Relaxed point defects in Mg7Al22O40 (Cm)

Each is one defect in a periodic cell, named by the atoms that it adds and removes. Nearby atoms may have rearranged, and its site needn't be the most stable one. Unless it was free, the lattice is the bulk crystal's, which may come from another functional.

Al in place of one O atom (Al67Mg21O119, charge +2, atomic moments summing to 0.5 μB), relaxed in r2SCAN:
207
Lattice="9.8203 0 0.0034 4.9101 8.517 0.0017 -3.3578 0 23.1524" pbc="T T T"
O 4.058 1.276 0.787
O 8.968 1.561 0.789
O 6.739 2.838 0.769
O 8.968 4.115 0.788
O 4.058 4.401 0.786
O 11.649 5.677 0.771
O 4.059 6.955 0.788
O 8.968 7.239 0.789
O 6.738 8.516 0.771
O 6.585 -0.001 0.918
O 1.676 2.839 0.916
O 6.586 5.677 0.918
Al 4.941 -0.001 1.837
Al 2.493 1.413 1.83
Al 7.403 1.426 1.83
Al 9.852 2.839 1.84
Al 2.493 4.265 1.829
Al 7.403 4.25 1.831
Al 4.942 5.677 1.838
Al 7.403 7.103 1.832
Al 12.313 7.09 1.832
O 8.212 2.838 2.842
O 3.301 5.677 2.84
O 8.211 8.516 2.843
O 8.034 -0.001 3.007
O 5.851 1.264 3.003
O 0.942 1.577 3.005
O 3.127 2.841 3.005
O 10.761 4.104 3.008
O 5.851 4.412 3.006
O 8.037 5.675 3.007
O 5.852 6.939 3.007
O 10.761 7.251 3.004
Mg 0.032 -0.001 3.551
Mg 4.942 2.837 3.564
Mg 9.852 5.678 3.566
Al 6.57 -0.001 4.139
Al 1.668 2.843 4.142
Al 6.578 5.673 4.143
Mg 3.286 -0.001 4.728
Mg 8.201 2.841 4.728
Mg 3.291 5.676 4.726
O 5.099 -0.001 5.449
O 7.294 1.271 5.465
O 2.388 1.576 5.461
O 10.012 2.84 5.465
O 2.386 4.109 5.468
O 7.296 4.407 5.47
O 5.102 5.675 5.464
O 7.298 6.94 5.463
O 12.204 7.245 5.467
O 0.023 -0.001 5.582
O 4.935 2.835 5.597
O 9.845 5.681 5.599
Al 8.186 -0.001 6.473
Al 0.846 1.431 6.473
Al 5.738 1.403 6.485
Al 3.281 2.839 6.499
Al 10.658 4.25 6.491
Al 5.748 4.266 6.49
Al 8.191 5.677 6.501
Al 5.756 7.085 6.475
Al 10.649 7.113 6.487
O 6.54 0 7.572
O 9.07 1.332 7.616
O 4.131 1.499 7.624
O 1.649 2.849 7.596
O 4.145 4.164 7.616
O 9.054 4.352 7.618
O 6.559 5.668 7.599
O 9.042 7.017 7.626
O 4.161 7.184 7.614
O 6.473 8.516 7.628
O 6.476 2.832 7.659
O 11.386 5.685 7.661
Al 3.29 0 8.285
Al 8.222 2.843 8.262
Al 3.312 5.674 8.261
Al 0.003 0 8.812
Al 4.993 2.85 8.91
Al 9.903 5.666 8.911
Al 1.61 2.882 9.414
Al 6.519 5.635 9.418
Al 11.356 8.516 9.386
O 13.103 8.514 9.831
O 0.805 1.328 9.885
O 5.503 1.395 9.877
O 5.562 4.252 9.895
O 10.473 4.264 9.896
O 10.413 7.121 9.88
O 5.713 7.188 9.891
O 3.348 2.845 9.95
O 8.332 2.803 9.986
O 3.422 5.713 9.984
O 8.257 5.67 9.953
O 3.2 -0.001 10.081
Al 4.127 1.446 11.125
Al 8.871 1.409 11.075
Al 8.964 4.242 11.118
Al 4.054 4.274 11.116
Al 3.962 7.107 11.075
Al 9.038 7.069 11.128
Al 1.451 0 11.169
O 4.771 0 12.2
O 2.431 1.304 12.157
O 7.471 1.4 12.229
O -0.123 2.822 12.17
O 4.69 2.824 12.168
O 7.439 4.243 12.217
O 2.528 4.274 12.216
O 4.786 5.693 12.173
O 9.605 5.691 12.169
O 2.562 7.116 12.228
O 7.344 7.211 12.157
Al 6.567 -0.001 12.811
Al 1.617 2.863 12.787
Al 6.527 5.654 12.789
Al 8.002 2.834 13.32
Al 3.092 5.681 13.319
Al 8.088 8.516 13.424
Al 4.762 2.859 13.939
Al 9.672 5.655 13.94
Al 4.809 8.511 13.953
O 3.899 1.363 14.481
O -1.047 1.485 14.516
O 1.641 2.823 14.542
O 6.511 2.845 14.509
O 8.793 4.182 14.494
O 3.883 4.332 14.493
O 1.601 5.668 14.509
O 6.551 5.691 14.545
O 3.861 7.027 14.521
O 8.808 7.152 14.482
O 1.698 -0.001 14.611
O 11.433 8.516 14.564
Al 2.374 1.432 15.727
Al 7.283 1.397 15.707
Mg -0.076 2.829 15.661
Al 2.371 4.234 15.696
Al 7.281 4.28 15.698
Mg 4.834 5.684 15.664
Al 2.372 7.117 15.707
Al 7.284 7.083 15.728
Mg 9.757 8.516 15.69
O 3.07 2.836 16.715
O 8.021 2.845 16.713
O 3.111 5.669 16.713
O 7.981 5.678 16.717
O 3.063 8.516 16.729
O 8.055 8.516 16.741
O 5.809 1.306 16.77
O 0.895 1.535 16.774
O 0.895 4.134 16.755
O 5.806 4.379 16.757
O 5.806 6.979 16.775
O 10.718 7.208 16.772
Mg 4.886 2.844 17.454
Mg 9.796 5.67 17.456
Mg 4.879 8.516 17.461
Al 1.545 2.84 17.958
Al 6.456 5.674 17.96
Al 11.374 8.516 17.964
Al 8.052 2.839 18.539
Al 3.141 5.676 18.538
Al 8.06 8.516 18.56
O 4.89 -0.001 19.123
O 7.201 1.364 19.096
O 2.288 1.475 19.096
O -0.03 2.841 19.111
O 2.286 4.201 19.09
O 7.196 4.314 19.091
O 4.88 5.674 19.112
O 7.199 7.04 19.098
O 2.29 7.151 19.095
O 4.947 2.838 19.35
O 9.857 5.677 19.352
O 4.948 8.516 19.354
Al 0.747 1.391 20.35
Mg 3.233 2.839 20.33
Al 0.745 4.287 20.348
Mg 8.143 5.676 20.332
Mg 3.235 8.516 20.332
Al 5.658 1.447 20.351
Al 5.655 4.228 20.35
Al 5.657 7.125 20.351
Al 10.568 7.069 20.353
O 6.399 -0.001 21.224
O 1.486 2.84 21.22
O 6.396 5.676 21.221
O 1.462 -0.001 21.456
O -0.706 1.303 21.521
O 4.203 1.534 21.521
O 6.371 2.839 21.456
O 4.202 4.141 21.522
O 9.112 4.374 21.523
O 1.461 5.677 21.455
O 9.113 6.981 21.523
O 4.204 7.212 21.523
Mg 3.264 -0.001 22.114
Mg 8.173 2.838 22.114
Mg 3.263 5.677 22.112
Al 4.872 2.838 22.653
Al 9.782 5.677 22.654
Al 4.872 8.516 22.654
Mg 1.571 2.838 23.151
Mg 6.481 5.677 23.152
Mg 1.572 8.516 23.151

Al in place of one O atom (Al67Mg21O119, charge +4, atomic moments summing to 0.3 μB), loosely relaxed in r2SCAN:
207
Lattice="9.8203 0 0.0034 4.9101 8.517 0.0017 -3.3578 0 23.1524" pbc="T T T"
Mg 0.014 0.001 0.016
Mg 4.916 2.835 0.011
Mg 9.826 5.683 0.012
O 1.818 0.001 0.788
O 4.05 1.277 0.802
O 8.957 1.566 0.783
O 6.727 2.841 0.769
O 8.956 4.116 0.783
O 4.046 4.402 0.781
O 11.637 5.677 0.771
O 4.047 6.953 0.781
O 8.96 7.241 0.803
O 6.58 0.001 0.932
O 1.665 2.84 0.931
O 6.576 5.679 0.933
Al 2.486 1.414 1.848
Al 7.397 1.427 1.838
Al 9.842 2.842 1.846
Al 2.484 4.266 1.837
Al 7.394 4.253 1.839
Al 4.932 5.677 1.844
Al 7.396 7.104 1.85
Al 12.307 7.091 1.84
Al 4.936 0.001 1.854
O 8.204 2.841 2.839
O 3.294 5.677 2.837
O 3.296 0.001 2.854
O 8.037 0.001 3.014
O 5.849 1.265 3.015
O 0.933 1.579 3.017
O 3.121 2.843 3.016
O 10.753 4.106 3.018
O 5.843 4.412 3.016
O 8.031 5.675 3.018
O 5.843 6.939 3.019
O 10.759 7.253 3.017
Mg 0.031 0.001 3.56
Mg 4.938 2.837 3.562
Mg 9.848 5.682 3.564
Al 6.576 0.001 4.138
Al 1.663 2.844 4.141
Al 6.573 5.674 4.143
Mg 3.298 0.001 4.733
Mg 8.201 2.848 4.719
Mg 3.291 5.67 4.717
O 5.111 0.001 5.473
O 7.307 1.275 5.477
O 2.39 1.57 5.482
O 10.008 2.839 5.483
O 2.387 4.105 5.484
O 7.297 4.414 5.486
O 5.098 5.679 5.481
O 7.3 6.949 5.484
O 12.217 7.244 5.479
O 0.032 0 5.608
O 4.94 2.834 5.599
O 9.85 5.684 5.601
Al 8.191 0.001 6.471
Al 0.85 1.437 6.479
Al 5.753 1.41 6.483
Al 3.29 2.833 6.496
Al 5.747 4.266 6.485
Al 10.657 4.252 6.486
Al 8.2 5.685 6.498
Al 5.76 7.081 6.481
Al 10.664 7.108 6.484
O 6.582 0.001 7.602
O 9.072 1.33 7.647
O 4.152 1.5 7.633
O 1.646 2.832 7.625
O 4.15 4.152 7.62
O 9.06 4.366 7.622
O 6.557 5.686 7.627
O 9.063 7.018 7.634
O 4.162 7.188 7.646
O 1.567 0.001 7.671
O 6.483 2.841 7.656
O 11.393 5.678 7.658
Al 3.321 0 8.25
Al 8.223 2.865 8.228
Al 3.313 5.654 8.227
Al 0.005 0.001 8.792
Al 5.009 2.847 8.894
Al 9.919 5.671 8.896
Al 6.483 0.001 9.401
Al 1.606 2.883 9.43
Al 6.516 5.635 9.432
O 8.265 0.001 9.938
O 5.546 1.404 9.884
O 5.56 4.251 9.905
O 10.47 4.268 9.907
O 10.457 7.115 9.886
O 0.757 1.308 9.96
O 3.351 2.816 9.961
O 8.308 2.853 9.956
O 3.398 5.666 9.955
O 8.261 5.702 9.962
O 5.667 7.21 9.962
O 3.225 0.001 10.056
Al 1.62 0 11.043
Al 8.836 1.516 11.023
Al 3.926 7.003 11.022
Al 4.177 1.45 11.118
Al 4.052 4.248 11.108
Al 8.963 4.271 11.109
Al 9.087 7.067 11.12
O 2.419 1.291 12.14
O 7.33 7.226 12.141
O 4.785 0.001 12.194
O 7.5 1.405 12.212
O -0.128 2.813 12.154
O 4.705 2.822 12.164
O 7.446 4.24 12.212
O 2.535 4.279 12.212
O 4.782 5.706 12.156
O 9.618 5.696 12.166
O 2.591 7.115 12.212
Al 6.611 0.001 12.805
Al 1.618 2.867 12.768
Al 6.528 5.651 12.77
Al 8.012 2.83 13.319
Al 3.104 5.69 13.318
Al 3.151 0 13.398
Al 4.752 2.851 13.925
Al 9.663 5.667 13.927
O 6.507 0.001 14.55
O 3.88 1.358 14.47
O -1.049 1.513 14.512
O 1.627 2.839 14.523
O 6.496 2.843 14.507
O 8.779 4.208 14.491
O 3.868 4.311 14.491
O 1.587 5.675 14.506
O 6.537 5.678 14.525
O 3.864 7.008 14.517
O 8.79 7.16 14.472
O 6.556 8.516 14.539
Al -0.163 0.005 15.087
Mg -0.105 2.878 15.635
Mg 4.806 5.64 15.638
Mg 4.842 0 15.675
Al 2.366 1.436 15.672
Al 7.255 1.43 15.672
Al 2.348 4.223 15.685
Al 7.258 4.295 15.686
Al 2.346 7.09 15.671
Al 7.277 7.081 15.675
O -1.646 0.001 16.51
O 0.776 1.39 16.578
O 5.692 7.119 16.59
O 3.116 0.001 16.698
O 3.009 2.802 16.721
O 7.993 2.865 16.701
O 3.082 5.653 16.7
O 7.922 5.714 16.721
O 5.833 1.286 16.778
O 0.869 4.114 16.757
O 5.779 4.402 16.758
O 10.744 7.233 16.78
Mg 4.862 2.838 17.448
Mg 9.773 5.68 17.449
Mg 4.879 8.516 17.656
Al 6.376 0.001 18.021
Al 1.523 2.863 17.977
Al 6.432 5.659 17.976
Al 3.117 0.001 18.53
Al 8.027 2.839 18.532
Al 3.117 5.681 18.531
O 2.227 1.468 19.04
O 7.139 7.051 19.044
O 4.841 0.001 19.114
O 7.197 1.343 19.07
O -0.051 2.815 19.07
O 2.266 4.207 19.084
O 7.175 4.313 19.084
O 4.86 5.704 19.073
O 2.287 7.177 19.068
O 4.931 2.833 19.338
O 9.842 5.685 19.34
O 0.007 0.001 19.459
Mg 3.216 2.843 20.329
Mg 8.126 5.676 20.33
Mg -1.706 0.001 20.388
Al 0.722 1.392 20.409
Al 5.627 1.457 20.375
Al 5.642 4.217 20.363
Al 0.732 4.302 20.362
Al 5.632 7.126 20.411
Al 10.537 7.062 20.377
O 6.361 0.001 21.223
O 1.47 2.846 21.212
O 6.381 5.673 21.214
O 6.358 2.834 21.446
O 1.448 5.685 21.445
O 1.458 0.001 21.484
O 4.173 1.541 21.515
O 4.187 4.146 21.508
O 9.097 4.372 21.51
O 9.084 6.977 21.517
O -0.728 1.313 21.56
O 4.182 7.206 21.561
Mg 3.26 0.001 22.143
Mg 8.152 2.852 22.142
Mg 3.242 5.667 22.141
Al -0.053 0.001 22.694
Al 4.85 2.843 22.666
Al 9.76 5.675 22.668

Al in place of one O atom (Al67Mg21O119, charge -2, atomic moments summing to 0.4 μB), loosely relaxed in r2SCAN:
207
Lattice="9.8203 0 0.0034 4.9101 8.517 0.0017 -3.3578 0 23.1524" pbc="T T T"
Mg 14.662 8.514 0.041
O 4.024 6.862 0.641
O 3.941 1.261 0.706
O 8.928 1.644 0.652
O 6.682 2.864 0.681
O 8.923 4.135 0.711
O 4.011 4.373 0.711
O 11.593 5.652 0.685
O 8.858 7.247 0.713
O 6.673 8.512 0.738
O 11.346 8.516 0.768
O 1.631 2.856 0.861
O 6.546 5.652 0.86
Al 7.293 1.449 1.699
Al 12.222 7.071 1.697
Al 9.736 8.514 1.732
Al 2.441 1.449 1.807
Al 9.812 2.852 1.829
Al 2.465 4.251 1.804
Al 7.378 4.262 1.806
Al 4.905 5.661 1.826
Al 7.356 7.057 1.807
O 5.603 1.292 2.84
O 8.176 2.902 2.78
O 3.267 5.611 2.776
O 3.142 2.864 2.942
O 8.067 5.645 2.943
O 10.55 7.241 2.858
O 8.052 8.513 2.895
O 0.999 1.663 2.968
O 10.755 4.126 2.97
O 5.848 4.385 2.969
O 5.924 6.836 2.963
Al 8.566 0.011 3.174
Mg 4.916 2.88 3.647
Mg 9.843 5.648 3.645
Al 6.332 0.029 3.93
Mg 5.942 8.501 3.931
Al 1.726 2.901 4.175
Al 6.643 5.612 4.174
Mg 8.315 2.772 4.719
Mg 3.415 5.752 4.711
Mg 3.524 0.005 4.848
O 2.496 1.565 5.436
O 2.51 4.111 5.441
O 7.419 4.415 5.446
O 7.402 6.962 5.433
O 5.314 0.015 5.466
O 10.15 2.861 5.477
O 5.241 5.663 5.476
Al 8.376 0.012 5.551
O 5.067 2.821 5.631
O 9.973 5.706 5.63
O 0.343 0.008 5.784
O 7.529 1.517 5.922
O 12.41 7.029 5.863
Al 3.411 2.858 6.543
Al 10.777 4.269 6.549
Al 8.32 5.669 6.542
Al 5.866 4.258 6.553
Al 5.93 1.403 6.675
Al 0.964 1.464 6.661
Al 5.869 7.063 6.661
Al 10.835 7.127 6.667
O 4.23 1.531 7.639
O 1.808 2.872 7.622
O 4.245 4.192 7.624
O 9.156 4.334 7.623
O 6.714 5.657 7.624
O 9.139 6.995 7.637
O 1.777 0.002 7.759
O 6.394 0.001 7.775
O 9.368 1.43 7.809
O 6.541 2.91 7.782
O 11.458 5.624 7.771
O 4.439 7.097 7.793
Al 8.343 2.796 8.297
Al 3.434 5.723 8.303
Al 3.477 0.004 8.353
Al 0.174 0.005 8.941
Al 5.1 2.866 8.998
Al 10.011 5.656 8.993
Al 6.523 0.002 9.524
Al 1.631 2.815 9.474
Al 6.541 5.706 9.476
O 10.51 4.223 9.949
O 8.297 0.002 9.985
O 0.751 1.401 10.021
O 5.602 1.441 9.985
O 3.397 2.85 9.961
O 8.324 2.83 10.044
O 5.597 4.302 9.953
O 3.411 5.69 10.047
O 8.307 5.671 9.96
O 5.655 7.12 10.014
O 10.512 7.079 9.984
O 3.453 0.001 10.076
Al 4.086 1.426 11.13
Al 9.004 1.417 11.11
Al 8.973 4.237 11.108
Al 4.062 4.282 11.11
Al 4.093 7.104 11.109
Al 8.997 7.093 11.13
O -0.172 0.001 12.177
O 2.55 1.416 12.246
O 7.446 1.427 12.238
O 4.737 2.858 12.163
O 7.437 4.249 12.232
O 2.526 4.269 12.232
O 9.647 5.661 12.162
O 2.535 7.091 12.237
O 7.459 7.101 12.246
O 4.785 0 12.265
O 9.677 2.839 12.255
O 4.766 5.681 12.254
Al 1.631 2.837 12.741
Al 6.541 5.68 12.743
Al 6.555 0.001 12.758
Al 3.061 -0.001 13.264
Al 7.962 2.837 13.259
Al 3.051 5.681 13.258
Al -0.202 -0.001 13.906
Al 4.706 2.843 13.897
Al 9.616 5.673 13.898
O 6.503 -0.001 14.547
O 3.846 1.368 14.52
O -1.071 1.472 14.519
O 1.587 2.837 14.534
O 6.473 2.838 14.521
O 8.747 4.203 14.516
O 3.836 4.313 14.515
O 1.563 5.678 14.52
O 6.497 5.678 14.536
O 3.839 7.044 14.521
O 8.755 7.148 14.52
O 6.48 8.516 14.523
Al 2.319 1.441 15.642
Mg -0.126 2.837 15.614
Al 2.315 4.234 15.641
Al 7.225 4.281 15.643
Mg 4.784 5.678 15.616
Al 2.317 7.12 15.649
Al 7.228 7.074 15.643
Mg 9.699 8.516 15.62
Al 7.228 1.395 15.65
O 5.755 1.298 16.746
O 0.844 1.536 16.737
O 2.999 2.837 16.71
O 7.969 2.838 16.697
O 0.843 4.135 16.738
O 5.753 4.378 16.739
O 3.058 5.676 16.695
O 7.909 5.677 16.712
O 5.755 6.978 16.739
O 10.664 7.216 16.747
O 3 8.516 16.72
O 7.973 8.515 16.694
Mg 4.822 2.839 17.382
Mg 9.732 5.675 17.383
Mg 4.823 8.515 17.387
Al 1.497 2.833 17.898
Al 6.407 5.679 17.899
Al 11.314 8.515 17.91
Al 7.984 2.836 18.496
Al 3.074 5.676 18.495
Al 7.991 8.514 18.492
O 7.131 1.364 19.07
O 2.22 1.465 19.062
O -0.093 2.833 19.074
O 2.223 4.198 19.056
O 7.132 4.313 19.058
O 4.817 5.679 19.076
O 7.131 7.047 19.064
O 2.22 7.148 19.068
O 9.728 8.514 19.087
O 4.877 2.839 19.284
O 9.787 5.672 19.285
O 4.865 8.514 19.292
Al 0.669 1.387 20.294
Al 5.593 1.448 20.304
Mg 3.167 2.839 20.278
Al 5.59 4.236 20.284
Al 0.68 4.274 20.281
Mg 8.078 5.67 20.279
Al 5.579 7.124 20.296
Al 10.503 7.063 20.305
Mg 3.152 8.514 20.288
O 1.418 2.826 21.174
O 6.329 5.684 21.175
O 11.232 8.514 21.207
O 6.311 2.857 21.37
O 4.138 4.153 21.448
O 9.047 4.356 21.45
O 1.401 5.652 21.366
O 6.281 8.514 21.395
O -0.793 1.304 21.457
O 4.136 1.548 21.454
O 9.046 6.961 21.455
O 4.118 7.206 21.46
Mg 8.103 8.513 21.999
Mg 8.095 2.839 22.079
Mg 3.185 5.671 22.076
Al 4.829 2.87 22.596
Al 9.74 5.638 22.596
Al 4.758 8.514 22.606
Mg 1.506 2.816 23.116
Mg 6.42 5.693 23.117
